Relaxed crystal structures

K3NbO(HF2)F5 (C2/c), relaxed in r2SCAN:
{"group": "C2/c", "cell": {"a": 8.86, "b": 13.751, "c": 6.834, "beta": 92.91}, "sites": [["K", "4e", 0, 0.1457, 0.25], ["K", "8f", 0.2225, 0.3963, 0.2181], ["Nb", "4e", 0, 0.6705, 0.25], ["O", "4e", 0, 0.5435, 0.25], ["H", "4a", 0, 0, 0], ["F", "4e", 0, 0.8219, 0.25], ["F", "8f", 0.034, 0.313, 0.4691], ["F", "8f", 0.1267, 0.0109, 0.4998], ["F", "8f", 0.2167, 0.3117, 0.8129]]}

KNbO3 (R3m), relaxed in r2SCAN:
{"group": "R3m", "cell": {"a": 7.115, "c": 9.496}, "sites": [["K", "3a", 0, 0, 0.013], ["Nb", "3a", 0, 0, 0.3584], ["O", "9b", 0.5352, 0.4648, 0.6147]]}

K2TaNbO6 (R3m), relaxed in r2SCAN:
{"group": "R3m", "cell": {"a": 5.66, "c": 13.892}, "sites": [["K", "3a", 0, 0, 0.256], ["K", "3a", 0, 0, 0.756], ["Nb", "3a", 0, 0, 0.0105], ["Ta", "3a", 0, 0, 0.5102], ["O", "9b", 0.166, 0.834, 0.5835], ["O", "9b", 0.8329, 0.1671, 0.417]]}

K2TaNbO6 (Cm), no spin, relaxed in r2SCAN:
{"group": "Cm", "cell": {"a": 5.67, "b": 5.662, "c": 8.007, "beta": 89.9}, "sites": [["K", "2a", 0.512, 0, 0.255], ["K", "2a", 0.5112, 0, 0.7547], ["Nb", "2a", 0.0263, 0, 0.0092], ["Ta", "2a", 0.0143, 0, 0.5088], ["O", "2a", 0.0007, 0, 0.2492], ["O", "2a", 0.0007, 0, 0.7485], ["O", "4b", 0.2479, 0.249, -0.0003], ["O", "4b", 0.2521, 0.2493, 0.4994]]}

K4Nb3SbO12 (R-3m), no spin, relaxed in r2SCAN:
{"group": "R-3m", "cell": {"a": 5.639, "c": 27.618}, "sites": [["K", "6c", 0, 0, 0.1248], ["K", "6c", 0, 0, 0.3748], ["Nb", "3a", 0, 0, 0], ["Nb", "6c", 0, 0, 0.2495], ["Sb", "3b", 0, 0, 0.5], ["O", "18h", 0.1662, 0.8338, 0.4584], ["O", "18h", 0.1662, 0.8338, 0.7084]]}

K7Nb6SbO21 (Cm), no spin, relaxed in r2SCAN:
{"group": "Cm", "cell": {"a": 9.838, "b": 5.648, "c": 16.518, "beta": 101.76}, "sites": [["Sb", "2a", 0.004, 0, 0.002], ["Nb", "2a", 0.7227, 0, 0.1431], ["Nb", "2a", 0.4405, 0, 0.2868], ["Nb", "2a", 0.1551, 0, 0.4304], ["Nb", "2a", 0.8685, 0, 0.574], ["Nb", "2a", 0.5814, 0, 0.7177], ["Nb", "2a", 0.2925, 0, 0.8613], ["K", "2a", 0.3594, 0, 0.0735], ["K", "2a", 0.0762, 0, 0.2152], ["K", "2a", 0.7904, 0, 0.3579], ["K", "2a", 0.504, 0, 0.5015], ["K", "2a", 0.2178, 0, 0.6452], ["K", "2a", 0.9314, 0, 0.7879], ["K", "2a", 0.6439, 0, 0.9306], ["O", "2a", 0.8586, 0, 0.072], ["O", "2a", 0.569, 0, 0.2157], ["O", "2a", 0.28, 0, 0.3583], ["O", "2a", -0.0067, 0, 0.5022], ["O", "2a", 0.7058, 0, 0.6452], ["O", "2a", 0.4206, 0, 0.7891], ["O", "2a", 0.1413, 0, 0.93], ["O", "4b", 0.6058, 0.2488, 0.0722], ["O", "4b", 0.3178, 0.2527, 0.214], ["O", "4b", 0.03, 0.2514, 0.3575], ["O", "4b", 0.7437, 0.251, 0.5008], ["O", "4b", 0.4573, 0.251, 0.6446], ["O", "4b", 0.1737, 0.2506, 0.7875], ["O", "4b", 0.8912, 0.2474, 0.9305]]}

K4Nb3SbO12 (Cm), relaxed in r2SCAN:
{"group": "Cm", "cell": {"a": 9.782, "b": 5.639, "c": 9.777, "beta": 109.58}, "sites": [["Sb", "2a", 0.0036, 0, 0.0005], ["Nb", "2a", 0.7555, 0, 0.2486], ["Nb", "2a", 0.5074, 0, 0.5005], ["Nb", "2a", 0.256, 0, 0.7525], ["K", "2a", 0.3774, 0, 0.1261], ["K", "2a", 0.1289, 0, 0.376], ["K", "2a", 0.8783, 0, 0.6248], ["K", "2a", 0.6268, 0, 0.8749], ["O", "2a", 0.877, 0, 0.1248], ["O", "2a", 0.6232, 0, 0.3756], ["O", "2a", 0.3716, 0, 0.6264], ["O", "2a", 0.1255, 0, 0.8753], ["O", "4b", 0.6252, 0.2497, 0.1252], ["O", "4b", 0.3732, 0.2522, 0.3747], ["O", "4b", 0.1237, 0.2506, 0.6254], ["O", "4b", 0.8756, 0.2483, 0.8759]]}

K5Nb4SbO15 (Cm), relaxed in r2SCAN:
{"group": "Cm", "cell": {"a": 9.81, "b": 5.643, "c": 11.975, "beta": 105.62}, "sites": [["Sb", "2a", 0.996, 0, 0.0005], ["Nb", "2a", 0.3912, 0, 0.1985], ["Nb", "2a", 0.7894, 0, 0.3999], ["Nb", "2a", 0.1908, 0, 0.6014], ["Nb", "2a", 0.5946, 0, 0.8028], ["K", "2a", 0.6979, 0, 0.1008], ["K", "2a", 0.0955, 0, 0.3001], ["K", "2a", 0.4956, 0, 0.5001], ["K", "2a", 0.8964, 0, 0.7002], ["K", "2a", 0.2984, 0, 0.9003], ["O", "2a", 0.1976, 0, 0.0993], ["O", "2a", 0.6025, 0, 0.3006], ["O", "2a", 0.0061, 0, 0.5002], ["O", "2a", 0.4071, 0, 0.7021], ["O", "2a", 0.8004, 0, 0.9], ["O", "4b", 0.9502, 0.2509, 0.0996], ["O", "4b", 0.3521, 0.2474, 0.2987], ["O", "4b", 0.7547, 0.2485, 0.5], ["O", "4b", 0.1531, 0.2494, 0.7002], ["O", "4b", 0.5509, 0.2523, 0.9007]]}

RbK3Nb3SbO12 (Cm), relaxed in r2SCAN:
{"group": "Cm", "cell": {"a": 9.819, "b": 5.658, "c": 9.812, "beta": 109.61}, "sites": [["Sb", "2a", 0.0036, 0, 0.0005], ["Nb", "2a", 0.7569, 0, 0.2503], ["Nb", "2a", 0.5092, 0, 0.5024], ["Nb", "2a", 0.2565, 0, 0.7526], ["Rb", "2a", 0.3767, 0, 0.1264], ["K", "2a", 0.1291, 0, 0.3764], ["K", "2a", 0.8784, 0, 0.6252], ["K", "2a", 0.6266, 0, 0.8757], ["O", "2a", 0.8763, 0, 0.1251], ["O", "2a", 0.6234, 0, 0.3784], ["O", "2a", 0.3696, 0, 0.6267], ["O", "2a", 0.1231, 0, 0.8734], ["O", "4b", 0.6246, 0.2496, 0.1252], ["O", "4b", 0.3721, 0.254, 0.3763], ["O", "4b", 0.1223, 0.2511, 0.6256], ["O", "4b", 0.8744, 0.247, 0.874]]}

RbK3Nb3SbO12 (Cm), relaxed in PBE0:
{"group": "Cm", "cell": {"a": 9.81, "b": 5.641, "c": 9.799, "beta": 109.74}, "sites": [["Sb", "2a", 0.0036, 0, 0.0005], ["Nb", "2a", 0.7584, 0, 0.2499], ["Nb", "2a", 0.5112, 0, 0.5026], ["Nb", "2a", 0.2573, 0, 0.7534], ["Rb", "2a", 0.3758, 0, 0.1263], ["K", "2a", 0.1291, 0, 0.3757], ["K", "2a", 0.8783, 0, 0.625], ["K", "2a", 0.6258, 0, 0.876], ["O", "2a", 0.8749, 0, 0.1247], ["O", "2a", 0.6207, 0, 0.3789], ["O", "2a", 0.3658, 0, 0.6276], ["O", "2a", 0.121, 0, 0.8727], ["O", "4b", 0.6228, 0.249, 0.1247], ["O", "4b", 0.3694, 0.255, 0.375], ["O", "4b", 0.1193, 0.2521, 0.6249], ["O", "4b", 0.8721, 0.247, 0.8738]]}

RbK3Nb3SbO12 (R3m), relaxed in r2SCAN:
{"group": "R3m", "cell": {"a": 11.345, "c": 6.948}, "sites": [["Sb", "3a", 0, 0, 0.004], ["Nb", "9b", 0.4966, 0.5034, 0.0184], ["Rb", "3a", 0, 0, 0.5068], ["K", "9b", 0.5002, 0.4998, 0.5088], ["O", "9b", 0.084, 0.916, 0.1669], ["O", "9b", 0.9163, 0.0837, 0.837], ["O", "18c", 0.2501, -0.0016, 0.4993]]}

RbK3Nb3SbO12 (R-3m), relaxed in r2SCAN:
{"group": "R-3m", "cell": {"a": 7.529, "c": 18.19}, "sites": [["Rb", "3a", 0, 0, 0], ["K", "9d", 0.5, 0, 0.5], ["Nb", "9e", 0.5, 0, 0], ["Sb", "3b", 0, 0, 0.5], ["O", "18h", 0.1234, 0.8766, 0.6881], ["O", "18h", 0.1264, 0.8736, 0.4389]]}

RbK3Nb3SbO12 (R-3m), relaxed in PBE0:
{"group": "R-3m", "cell": {"a": 7.502, "c": 18.143}, "sites": [["Rb", "3a", 0, 0, 0], ["K", "9d", 0.5, 0, 0.5], ["Nb", "9e", 0.5, 0, 0], ["Sb", "3b", 0, 0, 0.5], ["O", "18h", 0.1232, 0.8768, 0.6878], ["O", "18h", 0.1263, 0.8737, 0.4386]]}
